Relaxed structures: P-3m1 BaMg2As2(10-11) on C2/m SrBi2O4(100)

2 cells of BaMg2As2(10-11) on 3 of SrBi2O4(100), with [1-210] along [010]; the film is strained by +4.8% and −2.9% in the plane and −0.1% along its normal. The learned potential PET-MAD placed the film on the substrate, for up to three pairs of terminations. DFT then relaxed up to 6 Å on each side of the interface, with the rest of the substrate held and the rest of the film rigid, and the same atoms of each slab alone.

The interface (28 As, 14 Ba, 24 Bi, 28 Mg, 48 O and 12 Sr atoms), relaxed in r2SCAN+rVV10:
154
Lattice="4.3374 0 0 0 18.107 0 0 0 56" pbc="T T F"
Bi 2.169 3.102 7.59
Bi 2.169 9.137 7.59
Bi 2.169 15.173 7.59
O 0.003 3.734 7.888
O 2.171 5.21 7.934
O 0.003 9.77 7.888
O 2.171 11.246 7.934
O 0.003 15.806 7.888
O 2.171 17.282 7.934
Bi 4.337 5.894 8.016
Bi 4.337 11.93 8.016
Bi 4.337 17.965 8.016
O 2.171 2.382 9.485
O 2.171 8.418 9.485
O 2.171 14.454 9.485
O 0.001 5.843 10.029
O 0.001 11.879 10.029
O 0.001 17.914 10.029
Sr 0.001 3.428 10.649
Sr 0.001 9.464 10.649
Sr 0.001 15.499 10.649
Sr 2.17 0.557 11.17
Sr 2.17 6.593 11.17
Sr 2.17 12.628 11.17
O 2.169 4.189 11.799
O 2.169 10.224 11.799
O 2.169 16.26 11.799
O 0 1.597 12.338
O 0 7.633 12.338
O 0 13.669 12.338
Bi 2.169 4.112 13.813
Bi 2.169 10.148 13.813
Bi 2.169 16.184 13.813
O 2.169 0.244 13.966
O 0 4.797 13.96
O 2.169 6.28 13.966
O 0 10.832 13.96
O 2.169 12.316 13.966
O 0 16.868 13.96
Bi 0 0.891 14.252
Bi 0 6.927 14.252
Bi 0 12.962 14.252
Bi 0 3.786 17.141
Bi 0 9.822 17.141
Bi 0 15.857 17.141
O 2.169 4.433 17.428
O 0 5.916 17.434
O 2.169 10.468 17.428
O 0 11.952 17.434
O 2.169 16.504 17.428
O 0 17.987 17.434
Bi 2.169 0.565 17.58
Bi 2.169 6.6 17.58
Bi 2.169 12.636 17.58
O 0 3.08 19.055
O 0 9.115 19.055
O 0 15.151 19.055
O 2.169 0.477 19.584
O 2.169 6.538 19.587
O 2.169 12.537 19.587
Sr 2.169 4.118 20.149
Sr 2.169 16.194 20.232
Sr 2.168 10.145 20.307
Sr 0 1.237 20.741
Sr 0 13.308 20.691
Sr 0 7.284 20.788
O 0 4.903 21.349
O 0 10.942 21.434
O 0 16.955 21.429
O 2.169 2.317 21.829
O 2.169 14.334 21.886
O 2.168 8.206 22.002
O 2.168 11.634 23.234
O 0 1.008 23.397
Bi 0 4.665 23.369
Bi 0 10.869 23.449
Bi 0 16.956 23.48
O 4.336 6.818 23.553
Bi 2.169 1.717 23.777
Bi 2.169 13.708 23.834
Bi 2.167 7.484 23.956
O 2.169 17.651 23.961
O 2.169 5.23 24.067
O 0 12.979 24.081
Mg 2.169 4.455 26.061
Mg 0 13.102 26.2
As 0 2.985 26.701
Ba 2.169 0.115 26.922
As 2.169 11.804 26.868
As 0 15.652 27.136
Ba 0 9.267 27.154
As 2.169 6.773 27.352
Mg 0 5.376 28.111
Mg 2.169 14.368 28.067
Mg 0 2.392 29.375
Mg 2.169 11.409 29.512
As 2.169 0.995 30.199
As 0 10.042 30.295
Ba 2.169 7.411 30.543
Ba 0 16.495 30.452
As 0 4.808 30.724
As 2.169 13.876 30.706
Mg 2.169 3.454 31.499
Mg 0 12.507 31.499
Mg 2.168 0.504 32.928
Mg 4.337 9.558 32.928
As 2.169 8.211 33.736
As 0 17.265 33.736
Ba 4.337 5.602 33.938
Ba 2.168 14.656 33.938
As 2.17 2.989 34.145
As 0.001 12.043 34.145
Mg 0 1.639 34.954
Mg 2.169 10.693 34.954
Mg 2.168 7.743 36.383
Mg 4.337 16.797 36.383
As 0 6.397 37.191
As 2.169 15.45 37.191
Ba 2.168 3.788 37.393
Ba 4.337 12.841 37.393
As 0.001 1.175 37.599
As 2.17 10.228 37.599
Mg 0 8.878 38.409
Mg 2.169 17.931 38.409
Mg 4.337 5.929 39.838
Mg 2.168 14.982 39.838
As 2.169 4.582 40.646
As 0 13.636 40.646
Ba 4.337 1.973 40.848
Ba 2.168 11.027 40.848
As 0.001 8.414 41.054
As 2.17 17.467 41.054
Mg 2.169 7.064 41.864
Mg 0 16.117 41.864
Mg 2.168 4.114 43.293
Mg 4.337 13.168 43.293
As 0 2.76 44.057
As 2.168 11.813 44.057
Ba 2.167 0.143 44.29
Ba 4.336 9.197 44.29
As 2.168 6.585 44.549
As 4.337 15.638 44.549
Mg 0 5.212 45.331
Mg 2.169 14.265 45.331
Mg 0.001 2.177 46.649
Mg 2.17 11.231 46.649
As 2.17 0.906 47.543
As 0.001 9.96 47.543
Ba 2.17 7.402 47.817
Ba 0.002 16.456 47.817
As 0.002 4.758 47.973
As 2.171 13.811 47.973
Mg 2.17 3.415 48.384
Mg 0.001 12.468 48.384

The strained slab of P-3m1 BaMg2As2(10-11) alone (28 As, 14 Ba and 28 Mg atoms), relaxed in r2SCAN+rVV10:
70
Lattice="4.3374 0 0 0 18.107 0 0 0 35.84" pbc="T T F"
Mg 2.169 4.218 6.947
Mg 0 13.271 6.947
As 0 2.875 7.336
As 2.169 11.928 7.336
Ba 2.169 0.253 7.511
Ba 0 9.306 7.511
As 2.169 6.732 7.763
As 0 15.786 7.763
Mg 0 5.453 8.652
Mg 2.169 14.507 8.652
Mg 0 2.417 9.984
Mg 2.168 11.47 9.984
As 2.168 1.04 10.769
As 0 10.093 10.769
Ba 2.168 7.492 11.019
Ba 4.336 16.545 11.019
As 0 4.87 11.254
As 2.168 13.923 11.254
Mg 2.168 3.51 12.024
Mg 0 12.563 12.024
Mg 2.168 0.56 13.453
Mg 4.336 9.614 13.453
As 2.168 8.267 14.261
As 0 17.321 14.261
Ba 4.336 5.659 14.463
Ba 2.168 14.712 14.463
As 2.169 3.045 14.669
As 0.001 12.099 14.669
Mg 0 1.695 15.479
Mg 2.168 10.749 15.479
Mg 2.168 7.799 16.908
Mg 4.336 16.853 16.908
As 0 6.453 17.716
As 2.168 15.507 17.716
Ba 2.168 3.844 17.918
Ba 4.336 12.898 17.918
As 0.001 1.231 18.124
As 2.169 10.284 18.124
Mg 0 8.934 18.934
Mg 2.168 17.988 18.934
Mg 4.336 5.985 20.363
Mg 2.168 15.039 20.363
As 2.168 4.638 21.171
As 0 13.692 21.171
Ba 4.336 2.03 21.373
Ba 2.168 11.083 21.373
As 0.001 8.47 21.579
As 2.169 17.523 21.579
Mg 2.168 7.12 22.389
Mg 0 16.173 22.389
Mg 2.168 4.17 23.818
Mg 4.336 13.224 23.818
As 4.337 2.816 24.582
As 2.168 11.87 24.582
Ba 2.167 0.199 24.815
Ba 4.335 9.253 24.815
As 2.167 6.641 25.074
As 4.336 15.694 25.074
Mg 0 5.268 25.856
Mg 2.169 14.322 25.856
Mg 0.001 2.233 27.174
Mg 2.169 11.287 27.174
As 2.169 0.963 28.067
As 0 10.016 28.067
Ba 2.17 7.458 28.342
Ba 0.001 16.512 28.342
As 0.002 4.814 28.498
As 2.17 13.868 28.498
Mg 2.169 3.471 28.909
Mg 0.001 12.524 28.909
